Orthorhombic LaNi4Pb from first principles

LaNi4Pb was built from LaNi4Ge (Cmmm; itself a constructed crystal) by replacing Ge by Pb.

How was it computed?
The geometry is from PBEsol (VASP, 500 eV cutoff) under symmetry constraints. Values from the machine-learned potential MACE-MPA-0 follow a separate relaxation.

Computing times, on virtual CPUs of a shared AMD EPYC server
Method | k-points | One run
PBEsol (VASP) | 9×9×10 | not given
r2SCAN (VASP) | 9×9×10 | not given
RPA@r2SCAN (VASP) | n/a | not given
MACE-MPA-0 | n/a | under 1 s on 1 CPU
PBEsol+DMFT (w2dynamics) | 8×8×8 | 14 min on 8 CPUs
One run is the wall time to compute the 6-atom cell from scratch, at fixed geometry with those k-points, plus any analysis of its bands, orbitals and charges, which differs between methods. The RPA's time for a cell covers about twenty starts of its program, on the primitive cell and several k-meshes, which count as one run. DMFT's k-points and times are for primitive cells, which can have fewer atoms, and one run covers its bands and all the iterations of its loop.

The properties listed below are for a state with no moment on Ni. The density of states is a broadened average over interpolated bands, and can be 20% or more from the value at the Fermi level itself.

What does the calculation predict?
Property | Method and value
Formation energy (eV/atom) | PBEsol gives −0.220, MACE-MPA-0 gives −0.181
Volume per atom (Å³) | PBEsol gives 16.02, MACE-MPA-0 gives 16.77
Bulk modulus (GPa) | MACE-MPA-0 gives 104
Density of states at E_F (states/eV per atom) | PBEsol gives 0.83

It has no band gap in PBEsol, and the states at the Fermi level are mainly Ni d. Dynamical mean-field theory (PBEsol+DMFT in w2dynamics; U = 8.5 eV and J = 0.93 eV on Ni d; no 4f states) describes the paramagnet at 600 K. Such results depend on U and J. The paramagnet is a Fermi liquid. It has a mass enhancement of 1.5 and no large unscreened d moment.

What is known of its stability?
At 0 K, MACE-MPA-0 finds no imaginary vibration in a supercell of 48 atoms. The RPA's numerical error is about 5 meV per atom in a crystal with a clear gap and 15 in one without, or at times three times that, so it doesn't resolve smaller differences. Its formation energies count from magnetic elements whose own energies can be 0.1 to 0.2 eV per atom off. In RPA@r2SCAN (VASP), at the PBEsol geometry and so with some strain energy, this crystal's formation energy from the elements is −0.171 eV/atom.

Where are the atoms?
The crystal is orthorhombic (Cmmm). Its primitive cell in fractional coordinates:
a, b, c = 5.206, 5.206, 4.137 Å; α, β, γ = 90°, 90°, 121.01°
Ni 0 0.5 0.5
Ni 0.5 0 0.5
Ni 0.6986 0.3014 0
Ni 0.3014 0.6986 0
Pb 0.5 0.5 0.5
La 0 0 0